Relaxed structures from a DFT study of the reaction Hf-O + HF → Hf-F + H-O of one molecule with one Hf-O bond in amorphous Hf2Si2O5N2

They can include metastable forms, forms that only their symmetry keeps from distorting, and reference structures, such as a clean host or a free molecule. Many lattices were held, and may come from another functional. Learned potentials proposed many of the starting structures, and made any amorphous part.

A cell of the film after the reaction (1 F, 1 H, 20 Hf, 20 N, 50 O and 20 Si atoms), relaxed in r2SCAN+rVV10:
112
Lattice="11.4538 0.45 -0.1206 0.4542 11.0337 -0.2322 -0.1188 -0.2239 11.1051" pbc="T T T"
O 4.375 9.956 -0.215
N 7.5 10.175 -0.161
Si 10.468 0.807 -0.089
N 7.714 6.578 -0.143
Hf 5.373 0.316 -0.003
N 4.654 7.039 0.013
O 2.045 6.818 0.05
Si 7.626 4.896 0.325
Hf 3.266 8.418 0.615
O 9.662 1.987 0.72
Hf 10.779 3.948 0.706
Si 6.198 6.851 0.68
Hf 2.287 0.963 0.886
O 0.3 0.168 1.016
O 0.478 8.608 1.087
F 11.344 5.774 1.221
O 4.214 1.34 1.343
O 8.781 4.246 1.264
N 6.249 5.215 1.296
O 3.01 4.381 1.372
Si 7.404 9.481 1.389
O 6.549 8.12 1.637
N 2.773 10.253 1.829
Hf 10.397 7.891 1.914
O 6.309 10.602 1.885
O 6.668 2.541 2.007
H 1.474 6.487 2.005
O 8.893 9.313 1.99
O 1.849 2.268 2.547
Hf 8.631 2.35 2.542
Hf 0.757 10.003 2.568
Si 2.894 3.567 2.754
O 10.602 3.703 2.839
O 1.083 6.838 2.832
O 9.313 6.587 2.877
O 4.051 8.342 2.879
Hf 6.098 4.312 3.091
Hf 5.563 1.203 3.208
O 4.394 3.089 3.247
Si 3.563 9.931 3.267
O 10.909 9.232 3.445
O 7.701 0.796 3.507
N 10.522 0.969 3.486
O 5.08 5.9 3.78
N 7.999 3.781 3.957
N 4.55 11.094 4.017
Hf 0.225 2.074 4.147
N 2.234 4.384 4.103
Hf 9.649 5.157 4.144
Si 4.557 7.366 4.199
Hf 9.489 10.582 4.238
N 2.181 9.902 4.381
Hf 1.441 6.227 4.704
O 8.239 9.158 4.736
O 5.765 8.235 4.778
O 11.129 6.099 4.979
O 6.083 2.35 5.076
N 3.188 7.389 5.198
N 10.514 3.249 5.515
O 1.992 2.197 5.573
Si 2.58 3.768 5.633
Si 7.002 8.735 5.668
Si 2.366 8.776 5.729
Hf 2.947 0.364 5.883
Hf 8.115 3.034 5.957
O 8.6 5.331 5.962
O 8.533 1.086 6.056
O 4.11 3.789 6.134
O 0.928 7.976 6.105
O 10.541 10.215 6.1
Si 5.206 2.663 6.415
O 6.536 10.081 6.424
O 1.912 4.926 6.6
O 7.372 7.527 6.693
O 9.941 7.622 6.725
Si 11.007 8.804 6.842
O 4.411 1.31 6.913
N 2.956 9.821 6.928
Si 8.685 6.61 6.99
Si 10.844 3.462 7.158
N 6.407 2.865 7.58
O 11.235 4.928 7.689
Hf 9.619 0.616 7.819
N 9.299 3.042 7.827
Hf 6.171 0.453 7.977
O 0.616 2.1 7.969
Si 1.217 5.142 8.132
O 11.166 9.39 8.343
N 8.744 5.893 8.534
O 0.898 6.656 8.53
N 8.48 11.025 8.543
Hf 3.384 9.992 8.95
O 5.37 10.465 8.852
Si 8.874 4.216 9.015
O 2.15 4.488 9.247
O 8.537 8.407 9.17
Si 6.062 3.183 9.295
N 10.813 1.063 9.481
Si 0.788 1.521 9.522
O 4.796 4.07 9.716
N 2.248 0.711 9.827
O 5.812 1.634 9.832
Si 8.598 9.899 9.807
Si 8.736 6.961 9.884
N 7.499 3.778 9.954
O 2.108 8.873 10.026
O 10.075 4.329 10.099
Hf 0.407 7.78 10.125
O 10.016 10.186 10.638
Hf 3.37 5.074 10.76
O 10.112 7.285 10.783
O 0.797 2.37 10.99

A cell of the film after the gas was taken out (20 Hf, 20 N, 50 O and 20 Si atoms), relaxed in r2SCAN+rVV10:
110
Lattice="11.4538 0.45 -0.1206 0.4542 11.0337 -0.2322 -0.1188 -0.2239 11.1051" pbc="T T T"
O 10.31 7.42 -0.21
O 4.361 9.977 -0.216
Si 10.509 0.787 -0.113
N 7.733 6.577 -0.107
O 2.056 6.858 -0.071
N 7.537 10.159 -0.113
Hf 5.397 0.3 -0.002
N 4.667 7.076 0.102
Si 7.638 4.898 0.361
Hf 3.225 8.442 0.626
O 9.683 1.989 0.695
Hf 10.747 3.765 0.72
Si 6.226 6.874 0.743
Hf 2.33 0.977 0.854
O 0.326 0.219 1.006
O 0.578 8.648 1.129
O 4.243 1.366 1.317
O 8.797 4.225 1.295
O 2.99 4.38 1.334
N 6.276 5.229 1.344
Si 7.43 9.525 1.467
O 6.641 8.126 1.705
N 2.792 10.304 1.829
O 6.285 10.623 1.893
O 6.666 2.559 2.019
Hf 10.466 7.941 1.969
O 8.898 9.489 2.159
O 1.851 2.27 2.503
Hf 8.597 2.344 2.588
Hf 0.774 10.095 2.577
Si 2.874 3.584 2.727
O 0.628 6.471 2.708
O 10.728 3.877 2.812
O 9.275 6.62 2.821
O 4.081 8.39 2.865
Hf 6.095 4.322 3.131
Hf 5.535 1.233 3.214
O 4.378 3.113 3.228
Si 3.574 9.968 3.266
N 10.491 1.064 3.456
O 10.973 9.296 3.472
O 7.647 0.829 3.559
O 5.085 5.922 3.773
N 8.04 3.779 3.965
N 2.2 4.378 4.082
Hf 9.625 5.232 4.133
Hf 0.228 2.153 4.163
Si 4.52 7.375 4.185
Hf 9.433 10.535 4.191
N 4.098 0.087 4.269
N 2.176 9.94 4.367
Hf 1.302 6.232 4.505
O 8.195 9.134 4.777
O 5.693 8.221 4.874
O 6.076 2.434 5.071
O 11.103 6.029 5.089
N 3.084 7.369 5.071
N 10.483 3.25 5.531
O 1.991 2.22 5.563
Si 2.568 3.813 5.628
Si 6.958 8.729 5.724
Si 2.328 8.76 5.685
Hf 2.94 0.376 5.899
Hf 8.136 3.05 5.991
O 8.557 5.359 5.976
O 8.477 1.086 6.116
O 4.099 3.819 6.134
O 0.885 7.983 6.053
O 10.492 10.203 6.056
Si 5.201 2.702 6.425
O 6.515 10.099 6.446
O 1.896 4.941 6.598
O 9.908 7.636 6.733
O 7.346 7.544 6.775
Si 10.99 8.806 6.815
O 4.42 1.331 6.908
N 2.963 9.781 6.901
Si 8.667 6.618 7.031
Si 10.848 3.464 7.169
N 6.406 2.889 7.597
O 11.248 4.907 7.745
Hf 9.622 0.559 7.811
O 0.625 2.074 7.933
N 9.319 3.054 7.872
Hf 6.199 0.482 7.981
Si 1.221 5.174 8.111
O 11.158 9.45 8.298
O 0.842 6.685 8.499
N 8.783 5.896 8.575
N 8.487 10.996 8.577
Hf 3.405 9.991 8.925
O 5.396 10.473 8.859
Si 8.911 4.227 9.063
O 2.183 4.55 9.224
Si 6.08 3.197 9.319
O 8.659 8.381 9.254
N 10.826 1.061 9.467
Si 0.807 1.51 9.483
O 4.827 4.098 9.75
N 2.272 0.719 9.784
O 5.833 1.64 9.847
Si 8.625 9.886 9.846
N 7.526 3.777 9.989
Si 8.802 6.927 9.958
O 2.088 8.931 10.012
Hf 0.427 7.794 10.117
O 10.085 4.393 10.201
O 10.06 10.166 10.67
Hf 3.377 5.115 10.758
O 0.803 2.382 10.941

A cell of the film with the gas or its products, at a minimum along the reaction's path (1 F, 1 H, 20 Hf, 20 N, 50 O and 20 Si atoms), relaxed in r2SCAN+rVV10:
112
Lattice="11.4538 0.45 -0.1206 0.4542 11.0337 -0.2322 -0.1188 -0.2239 11.1051" pbc="T T T"
O 1.926 6.827 -0.152
O 10.377 7.428 -0.25
O 4.338 9.967 -0.2
Hf 5.353 0.319 -0.051
N 7.443 10.097 -0.132
Si 10.387 0.823 -0.018
N 7.725 6.642 -0.022
N 4.563 7.035 0.196
Si 7.658 4.951 0.452
Hf 3.092 8.409 0.646
Hf 2.293 0.948 0.817
O 9.491 1.909 0.811
Hf 10.86 3.936 0.79
Si 6.149 6.88 0.795
O 0.687 8.646 0.98
O 0.242 0.242 1.073
O 4.196 1.412 1.276
O 2.971 4.339 1.306
O 8.846 4.349 1.389
N 6.296 5.27 1.441
O 11.582 5.58 1.377
Si 7.312 9.532 1.461
Hf 11.266 7.469 1.807
O 6.528 8.146 1.755
N 2.769 10.284 1.831
O 6.22 10.691 1.87
O 6.66 2.624 2.118
O 8.728 9.562 2.187
O 1.769 2.261 2.548
Hf 8.613 2.361 2.642
Hf 0.755 10.019 2.566
Si 2.8 3.594 2.709
O 1.659 7.078 2.73
O 10.539 3.562 2.934
O 4.131 8.463 2.989
Hf 5.487 1.277 3.195
Hf 6.035 4.354 3.211
O 10.951 9.128 3.242
O 4.295 3.129 3.25
Si 3.561 10.01 3.281
N 10.454 0.903 3.568
O 7.622 0.883 3.699
O 10.847 6.524 3.8
O 5.006 5.945 3.852
Hf 9.376 10.323 3.935
N 2.114 4.432 4.048
Hf 0.251 1.956 4.149
N 8.009 3.896 4.055
N 4.08 0.14 4.288
Si 4.496 7.42 4.265
Hf 9.755 4.924 4.387
N 2.143 10.017 4.37
Hf 1.402 6.355 4.507
O 8.193 8.994 4.82
O 5.683 8.166 5.029
O 5.952 2.683 5.127
N 3.074 7.436 5.192
N 10.621 3.403 5.546
O 1.948 2.24 5.578
Si 2.424 3.852 5.597
Si 2.282 8.855 5.694
Si 6.957 8.744 5.794
Hf 2.964 0.435 5.941
O 0.801 8.066 5.968
O 10.323 10.267 5.959
Hf 7.907 3.101 6.123
O 8.651 5.406 6.064
O 3.894 3.935 6.253
O 1.615 5.036 6.436
O 8.029 1.167 6.518
Si 5.068 2.878 6.5
O 6.507 10.113 6.49
O 9.933 7.607 6.668
Si 10.892 8.904 6.704
O 4.42 1.434 6.934
O 7.314 7.581 6.937
N 2.896 9.867 6.9
Si 8.675 6.66 7.131
Si 10.814 3.485 7.245
N 6.293 3.142 7.64
O 11.198 4.943 7.789
Hf 6.292 0.594 7.929
Hf 9.55 0.564 7.864
N 9.253 3.107 7.858
H 5.76 7.762 7.937
O 0.541 2.045 7.976
Si 1.157 5.261 8.063
O 11.088 9.569 8.178
F 4.87 7.866 8.282
O 0.772 6.775 8.396
N 8.768 5.913 8.649
N 8.459 10.988 8.665
O 5.405 10.58 8.825
Hf 3.487 9.909 8.898
O 2.224 4.627 9.046
Si 8.879 4.228 9.12
O 8.702 8.377 9.266
Si 6.036 3.284 9.396
N 10.711 1.086 9.549
Si 0.745 1.447 9.531
N 2.197 0.606 9.774
O 5.853 1.695 9.815
O 4.772 4.135 9.854
O 2.111 8.86 9.936
Si 8.593 9.863 9.908
Si 8.819 6.943 10.037
Hf 0.353 7.908 9.988
N 7.493 3.837 10.067
O 10.089 4.288 10.178
Hf 3.255 5.132 10.748
O 10.044 10.13 10.7
O 0.846 2.337 10.961

A cell of the film after the reaction (1 F, 1 H, 20 Hf, 20 N, 50 O and 20 Si atoms), relaxed in r2SCAN+rVV10:
112
Lattice="11.4538 0.45 -0.1206 0.4542 11.0337 -0.2322 -0.1188 -0.2239 11.1051" pbc="T T T"
O 10.339 7.403 -0.235
O 4.322 9.962 -0.222
N 7.434 10.069 -0.175
Hf 5.32 0.281 -0.034
Si 10.412 0.81 -0.034
N 7.701 6.601 -0.049
N 4.558 7.021 0.242
Si 7.645 4.913 0.442
Hf 3.08 8.386 0.673
Hf 2.292 0.939 0.809
O 9.497 1.888 0.789
Hf 10.867 3.931 0.787
Si 6.153 6.86 0.804
O 0.621 8.615 1.007
O 0.248 0.233 1.08
O 4.209 1.394 1.288
O 2.971 4.338 1.295
O 8.844 4.325 1.379
N 6.299 5.248 1.447
O 11.572 5.584 1.375
Si 7.339 9.517 1.431
O 6.565 8.132 1.749
Hf 11.214 7.461 1.836
N 2.764 10.268 1.821
O 6.244 10.686 1.83
O 6.667 2.615 2.113
O 8.768 9.566 2.132
O 1.78 2.26 2.55
Hf 8.62 2.34 2.627
Hf 0.748 9.999 2.559
Si 2.808 3.595 2.701
O 1.643 7.08 2.716
O 10.551 3.541 2.925
O 4.131 8.455 2.972
Hf 5.491 1.267 3.182
O 4.305 3.127 3.242
Hf 6.041 4.348 3.219
O 10.952 9.114 3.279
Si 3.561 10.006 3.271
N 10.448 0.888 3.557
O 7.618 0.865 3.69
O 10.848 6.511 3.811
O 5.024 5.95 3.864
Hf 9.372 10.299 3.923
N 8.026 3.879 4.047
N 2.136 4.442 4.042
Hf 0.26 1.926 4.138
N 4.086 0.131 4.277
Si 4.502 7.427 4.266
N 2.141 10.024 4.348
Hf 9.783 4.893 4.377
Hf 1.413 6.362 4.5
O 8.186 8.947 4.743
O 5.667 8.203 5.025
O 5.968 2.67 5.116
N 3.071 7.458 5.181
N 10.644 3.372 5.542
O 1.957 2.244 5.567
Si 2.435 3.856 5.59
Si 2.263 8.872 5.678
Si 6.99 8.684 5.775
Hf 2.959 0.45 5.933
O 0.799 8.06 5.95
O 10.296 10.23 5.953
Hf 7.93 3.117 6.112
O 8.693 5.322 6.076
O 3.903 3.906 6.253
O 1.636 5.043 6.432
O 8.043 1.16 6.525
Si 5.08 2.853 6.488
O 6.613 10.072 6.494
O 9.985 7.537 6.656
Si 10.888 8.87 6.691
O 7.394 7.513 6.844
O 4.461 1.391 6.925
N 2.783 9.937 6.884
Si 8.708 6.606 7.114
Si 10.838 3.476 7.245
N 6.31 3.119 7.625
Hf 6.408 0.618 7.827
O 11.213 4.943 7.776
Hf 9.607 0.538 7.866
N 9.278 3.079 7.853
O 0.574 2.052 7.979
Si 1.17 5.267 8.058
O 11.078 9.55 8.162
O 0.786 6.782 8.4
F 4.298 8.059 8.541
N 8.768 5.874 8.644
H 5.75 9.443 8.606
N 8.494 10.992 8.661
O 5.497 10.38 8.755
Hf 3.339 9.769 8.882
O 2.228 4.624 9.044
Si 8.874 4.188 9.118
O 8.716 8.358 9.249
Si 6.02 3.225 9.383
N 10.772 1.057 9.536
Si 0.804 1.447 9.53
O 5.783 1.602 9.713
N 2.273 0.64 9.789
O 4.769 4.075 9.873
Si 8.608 9.849 9.891
Si 8.796 6.915 10.02
Hf 0.304 7.879 10.008
N 7.482 3.767 10.065
O 1.954 8.985 10.056
O 10.083 4.259 10.175
Hf 3.269 5.132 10.737
O 10.058 10.116 10.678
O 1.822 6.625 10.921
O 0.847 2.33 10.971

A cell of the film after the reaction (1 F, 1 H, 20 Hf, 20 N, 50 O and 20 Si atoms), relaxed in r2SCAN+rVV10:
112
Lattice="11.4538 0.45 -0.1206 0.4542 11.0337 -0.2322 -0.1188 -0.2239 11.1051" pbc="T T T"
N 7.55 6.589 -0.164
N 7.449 10.119 -0.107
Si 10.424 0.805 -0.013
O 1.786 6.607 -0.003
O 4.194 10.16 -0.034
Hf 5.336 0.299 0.092
N 4.432 6.988 0.189
Si 7.569 4.911 0.347
Si 6.045 6.825 0.725
O 9.626 1.97 0.81
Hf 10.797 4.054 0.755
Hf 2.317 0.78 0.917
H 0.74 5.823 0.966
Hf 2.894 8.107 1.018
O 0.263 0.114 1.073
O 0.351 8.488 1.228
O 2.967 4.245 1.307
O 8.77 4.296 1.265
N 6.191 5.188 1.326
O 11.432 5.877 1.386
Si 7.362 9.401 1.436
O 4.213 1.352 1.456
O 6.439 8.088 1.664
O 8.842 9.091 1.998
N 2.689 10.165 1.959
O 6.344 10.589 1.979
O 6.663 2.564 2.085
Hf 10.396 7.78 2.142
O 1.844 2.179 2.59
Hf 8.618 2.389 2.582
Si 2.869 3.507 2.728
O 1.998 7.15 2.678
Hf 0.713 9.99 2.652
F 8.879 6.425 2.812
O 10.56 3.701 2.868
O 4.206 8.46 3.026
Hf 6.067 4.34 3.141
Hf 5.529 1.209 3.256
O 4.371 3.121 3.292
Si 3.557 9.958 3.38
O 10.864 9.25 3.531
O 7.719 0.832 3.575
N 10.553 0.987 3.597
O 5.088 5.939 3.828
N 8.011 3.864 4.011
N 2.157 4.368 4.043
O 11.027 6.636 3.952
Hf 0.279 2.106 4.129
N 4.044 0.141 4.343
Hf 9.716 5.095 4.279
Si 4.601 7.41 4.289
Hf 9.505 10.659 4.349
Hf 1.577 6.368 4.362
N 2.182 9.91 4.505
O 8.273 9.177 4.762
O 5.822 8.198 4.933
O 6.047 2.422 5.128
N 3.224 7.384 5.279
N 10.634 3.513 5.497
O 1.947 2.228 5.61
Si 2.494 3.823 5.614
Si 7.063 8.777 5.738
Si 2.388 8.754 5.832
Hf 2.864 0.367 5.991
Hf 8.017 3.062 6.013
O 8.665 5.387 6.007
O 8.624 1.175 6.072
O 0.926 7.973 6.088
O 4.014 3.809 6.173
O 10.508 10.214 6.182
Si 5.13 2.694 6.465
O 1.751 5.007 6.483
O 6.586 10.141 6.453
O 10.049 7.539 6.696
O 7.464 7.609 6.792
Si 11.045 8.791 6.872
O 4.371 1.327 6.977
Si 8.73 6.645 7.069
N 2.958 9.79 7.05
Si 10.832 3.524 7.189
N 6.353 2.889 7.618
N 9.27 3.092 7.812
O 11.204 4.981 7.753
Hf 9.571 0.616 7.903
O 0.539 2.092 8.003
Hf 6.044 0.427 8.085
Si 1.196 5.228 8.067
O 11.138 9.401 8.377
O 0.867 6.73 8.504
N 8.714 5.903 8.59
N 8.408 11.045 8.607
O 5.295 10.39 8.954
Si 8.855 4.224 9.053
O 2.191 4.524 9.091
Hf 3.279 9.875 9.13
O 8.537 8.415 9.197
Si 6.034 3.18 9.341
N 10.731 1.084 9.552
Si 0.718 1.522 9.579
O 4.783 4.09 9.746
N 2.135 0.635 9.851
O 5.734 1.639 9.896
Si 8.651 6.97 9.947
Si 8.549 9.899 9.862
N 7.482 3.763 9.986
O 10.068 4.314 10.117
Hf 0.279 7.751 10.165
O 2.002 8.792 10.298
Hf 3.278 5.006 10.732
O 9.979 10.174 10.684
O 10.022 7.227 10.847
O 0.758 2.393 11.019

A cell of the film with the gas or its products, at a minimum along the reaction's path (1 F, 1 H, 20 Hf, 20 N, 50 O and 20 Si atoms), relaxed in r2SCAN+rVV10:
112
Lattice="11.173 -0.1768 -0.0694 -0.1798 10.9036 -0.0753 -0.0705 -0.0753 11.4822" pbc="T T T"
Si 7.122 10.207 -0.097
O 7.703 0.874 0.125
O 3.333 8.681 0.287
O 4.827 5.02 0.459
O 9.605 6.142 0.471
N 5.749 7.53 0.598
Hf 9.798 8.298 0.709
O 0.668 4.651 0.93
O 4.104 0.262 0.984
N 6.569 3.292 1.047
Hf 3.778 6.701 1.111
O 10.293 10.188 1.101
Si 7.454 1.92 1.387
O 6.902 9.85 1.539
O 1.333 1.469 1.74
Si 6.693 8.213 1.8
O 8.953 2.179 1.996
O 0.035 7.63 2.047
O 8.251 7.716 2.038
Si 0.343 0.238 2.182
O 3.16 4.949 2.177
Hf 1.83 3.478 2.275
Hf 10.487 5.482 2.316
Hf 5.009 3.951 2.45
O 3.607 2.422 2.498
O 6.575 1.302 2.623
Hf 3.177 0.464 2.737
O 5.787 5.732 2.905
N 3.182 7.584 2.918
N 1.234 10.127 2.927
O 8.733 5.185 3.047
N 11.013 3.592 3.164
Si 9.937 2.304 3.251
O 10.718 0.806 3.396
N 6.188 8.279 3.443
Hf 1.32 8.091 3.618
Si 4.474 8.264 3.748
N 4.303 10.026 3.656
Hf 6.358 10.635 3.672
Hf 7.389 6.394 3.819
O 2.141 3.683 4.318
O 5.36 3.623 4.406
N 0.098 6.418 4.545
O 8.266 -0.084 4.626
O 10.712 8.792 4.688
O 9.299 2.388 4.754
N 2.645 0.893 4.875
Hf 0.583 10.756 5.011
Hf 0.114 4.327 5.327
O 8.738 7.047 5.287
Si 2.291 2.442 5.381
Si 10.316 7.402 5.439
O 4.308 7.916 5.354
O 1.957 9.242 5.384
O 5.703 0.759 5.546
Si 8.979 0.972 5.619
Hf 3.769 10.166 5.661
Si 5.638 4.412 5.754
N 6.748 5.721 5.771
O 0.769 2.499 5.972
N 10.351 0.286 6.283
O 4.324 5.371 6.335
O 3.249 2.988 6.563
O 1.695 5.167 6.594
O 7.969 1.534 6.74
Si 6.337 1.583 6.843
O 5.458 9.367 6.814
N 5.874 3.258 7.006
Si 3.119 4.518 7.027
N 10.136 4.66 6.961
Hf 5.533 7.303 6.967
Hf 8.391 5.929 7.179
N 10.283 7.399 7.215
O 3.586 0.048 7.576
Si 10.742 0.357 7.9
O 7.525 7.793 7.886
Hf 0.56 6.166 7.958
O 1.17 0.162 8.079
O 6.063 0.868 8.273
O 7.937 4.033 8.364
O 6.136 5.724 8.397
Si 6.292 4.067 8.461
O 1.841 7.554 8.529
O 3.25 4.566 8.623
Hf 4.953 10.089 8.604
O 9.668 10.212 8.65
Si 2.583 0.448 8.834
O 10.626 1.742 8.754
Hf 9.938 3.56 8.797
O 4.919 7.915 8.841
Hf 9.318 8.349 8.888
O 3.068 1.944 9.213
O 8.958 6.234 9.405
N 0.373 4.91 9.563
Si 3.588 3.389 9.722
N 5.364 3.519 9.831
N 2.982 10.162 9.835
H 0.247 1.414 10.094
Hf 6.372 7.444 10.195
Hf 1.758 8.216 10.331
O 10.86 8.166 10.414
F 0.897 0.914 10.617
N 5.569 9.854 10.603
O 9.175 3.772 10.656
Si 8.771 5.307 10.76
N 8.029 8.787 10.754
O 2.546 3.73 10.946
O 7.111 5.402 10.899
Si 1.368 4.951 10.965
N 2.147 6.431 11.219
Si 6.001 4.185 11.288
Si 3.958 9.994 11.256

A cell of the film with the gas or its products, at a minimum along the reaction's path (1 F, 1 H, 20 Hf, 20 N, 50 O and 20 Si atoms), relaxed in r2SCAN+rVV10:
112
Lattice="11.173 -0.1768 -0.0694 -0.1798 10.9036 -0.0753 -0.0705 -0.0753 11.4822" pbc="T T T"
Si 7.126 10.215 -0.092
O 7.698 0.882 0.137
H 1.263 1.212 0.095
O 3.33 8.693 0.297
O 4.814 5.017 0.471
O 9.598 6.151 0.476
N 5.747 7.535 0.596
Hf 9.787 8.295 0.695
O 0.665 4.678 0.926
O 4.068 0.285 0.952
N 6.557 3.297 1.059
Hf 3.78 6.715 1.109
O 10.245 10.184 1.124
Si 7.437 1.923 1.398
O 1.232 1.471 1.533
O 6.901 9.852 1.544
Si 6.691 8.215 1.799
O 8.93 2.177 2.028
O 0.037 7.645 2.039
O 8.245 7.712 2.038
Si 0.318 0.24 2.165
O 3.142 4.958 2.178
Hf 1.821 3.505 2.267
Hf 10.482 5.5 2.32
O 3.556 2.41 2.469
Hf 4.991 3.945 2.454
O 6.539 1.299 2.62
Hf 3.207 0.43 2.746
O 5.773 5.721 2.911
N 3.175 7.593 2.92
N 1.245 10.164 2.897
O 8.729 5.185 3.051
N 11.013 3.611 3.158
Si 9.937 2.325 3.259
O 10.765 0.848 3.385
N 6.184 8.275 3.443
Hf 1.31 8.106 3.611
N 4.312 10.024 3.657
Hf 6.371 10.636 3.677
Hf 7.381 6.392 3.819
Si 4.472 8.261 3.752
O 2.152 3.698 4.307
O 5.341 3.616 4.409
N 0.096 6.432 4.542
O 8.289 -0.053 4.597
O 10.716 8.809 4.661
O 9.332 2.397 4.775
N 2.666 0.903 4.852
Hf 0.583 10.787 5.013
Hf 0.103 4.328 5.336
O 8.731 7.066 5.276
Si 2.301 2.45 5.358
Si 10.309 7.426 5.429
O 4.299 7.918 5.357
O 1.954 9.265 5.371
O 5.706 0.758 5.543
Si 8.999 0.971 5.631
Hf 3.77 10.176 5.67
Si 5.63 4.413 5.754
N 6.741 5.723 5.77
O 0.764 2.466 5.908
N 10.35 0.24 6.29
O 4.314 5.369 6.334
O 3.231 2.983 6.567
O 1.685 5.155 6.596
O 7.965 1.534 6.726
Si 6.339 1.587 6.841
O 5.449 9.373 6.811
N 10.131 4.694 6.949
N 5.867 3.262 7.007
Si 3.112 4.513 7.03
Hf 5.527 7.309 6.971
Hf 8.388 5.948 7.176
N 10.278 7.429 7.206
O 3.573 0.059 7.575
Si 10.738 0.383 7.921
Hf 0.556 6.189 7.946
O 7.518 7.808 7.878
O 1.161 0.178 8.118
O 6.062 0.875 8.27
O 7.927 4.06 8.357
O 6.115 5.735 8.4
Si 6.285 4.079 8.461
O 1.849 7.566 8.519
O 10.564 1.827 8.581
O 3.246 4.561 8.625
Hf 4.952 10.098 8.605
O 9.66 10.243 8.682
Hf 9.929 3.592 8.806
O 4.924 7.927 8.844
Si 2.576 0.452 8.857
Hf 9.319 8.378 8.88
O 3.098 1.935 9.242
O 8.93 6.26 9.414
N 0.369 4.961 9.563
Si 3.588 3.393 9.731
N 5.363 3.531 9.837
N 3.013 10.139 9.812
Hf 6.379 7.448 10.19
Hf 1.762 8.227 10.32
O 10.862 8.178 10.408
N 5.575 9.864 10.607
F 1.057 0.759 10.664
O 9.16 3.786 10.67
Si 8.759 5.32 10.766
N 8.029 8.794 10.757
O 2.53 3.734 10.948
O 7.099 5.412 10.911
Si 1.364 4.974 10.958
N 2.16 6.444 11.213
Si 3.963 9.995 11.247
Si 5.994 4.192 11.297

A cell of the film with the gas or its products, at a minimum along the reaction's path (1 F, 1 H, 20 Hf, 20 N, 50 O and 20 Si atoms), relaxed in r2SCAN+rVV10:
112
Lattice="11.173 -0.1768 -0.0694 -0.1798 10.9036 -0.0753 -0.0705 -0.0753 11.4822" pbc="T T T"
Si 7.136 10.174 -0.079
O 7.776 0.824 0.172
O 3.4 8.71 0.402
O 4.87 4.959 0.486
O 9.631 6.127 0.502
N 5.83 7.479 0.585
Hf 9.817 8.286 0.718
O 0.719 4.698 0.973
O 4.19 0.313 1.058
N 6.58 3.204 1.094
O 10.331 10.183 1.078
Hf 3.88 6.683 1.174
Si 7.518 1.867 1.432
O 6.911 9.81 1.56
O 1.336 1.474 1.663
Si 6.734 8.172 1.81
O 9.019 2.192 2.005
O 0.062 7.626 2.052
O 8.293 7.699 2.079
Si 0.374 0.244 2.155
O 3.201 4.918 2.193
Hf 1.853 3.475 2.302
Hf 10.516 5.478 2.344
O 3.607 2.401 2.544
Hf 5.035 3.904 2.482
O 6.691 1.244 2.7
Hf 3.214 0.431 2.781
O 5.805 5.697 2.922
N 1.265 10.134 2.907
N 3.203 7.541 2.97
O 8.755 5.157 3.059
N 11.034 3.584 3.23
Si 9.954 2.287 3.305
O 10.756 0.789 3.392
N 6.201 8.23 3.449
Hf 1.342 8.095 3.616
N 4.321 9.98 3.702
Hf 6.387 10.559 3.703
Hf 7.417 6.357 3.841
Si 4.495 8.222 3.793
O 2.224 3.708 4.349
O 5.41 3.569 4.433
N 0.142 6.434 4.555
O 8.102 10.64 4.641
O 10.718 8.805 4.673
O 9.226 2.245 4.765
N 2.691 0.87 4.886
Hf 0.592 10.782 4.986
O 8.777 7.019 5.299
Si 2.322 2.423 5.37
Hf 0.227 4.376 5.359
Si 10.341 7.418 5.443
O 4.351 7.87 5.397
O 1.949 9.244 5.385
O 5.681 0.708 5.564
Si 8.99 0.843 5.656
Hf 3.769 10.141 5.709
O 0.753 2.417 5.811
Si 5.696 4.358 5.781
N 6.803 5.665 5.788
N 10.403 0.23 6.36
O 4.391 5.309 6.367
O 3.232 2.932 6.61
O 1.785 5.181 6.618
O 7.938 1.347 6.791
Si 6.304 1.509 6.867
O 5.4 9.345 6.89
N 5.933 3.202 7.033
N 10.237 4.719 6.965
Hf 5.592 7.279 7.011
Si 3.175 4.47 7.06
Hf 8.426 5.875 7.19
N 10.35 7.434 7.222
O 3.391 -0.056 7.64
O 7.566 7.755 7.827
Si 10.624 0.339 8.015
Hf 0.707 6.31 7.95
O 5.957 0.811 8.286
H 8.797 1.482 8.385
O 8.047 3.983 8.354
O 6.231 5.671 8.42
F 0.749 2.894 8.505
Si 6.397 4.008 8.488
O 0.981 0.365 8.618
O 9.738 1.631 8.641
O 3.318 4.549 8.649
O 1.973 7.676 8.584
Hf 4.87 10.031 8.688
O 9.575 10.134 8.691
Hf 10.223 3.645 8.785
O 5.02 7.865 8.913
Hf 9.353 8.272 8.903
Si 2.555 0.472 8.962
O 3.198 1.895 9.348
O 8.844 6.261 9.475
N 0.412 5.263 9.649
Si 3.637 3.392 9.768
N 5.428 3.488 9.851
N 2.944 10.184 9.974
Hf 6.503 7.297 10.201
Hf 1.808 8.23 10.429
O 10.897 8.164 10.44
O 9.354 3.765 10.633
N 5.568 9.928 10.637
Si 8.839 5.252 10.791
N 8.041 8.748 10.778
O 2.538 3.765 10.939
Si 1.426 5.045 11.015
O 7.179 5.285 10.967
Si 6.041 4.104 11.33
N 2.274 6.465 11.304
Si 3.999 10.026 11.349
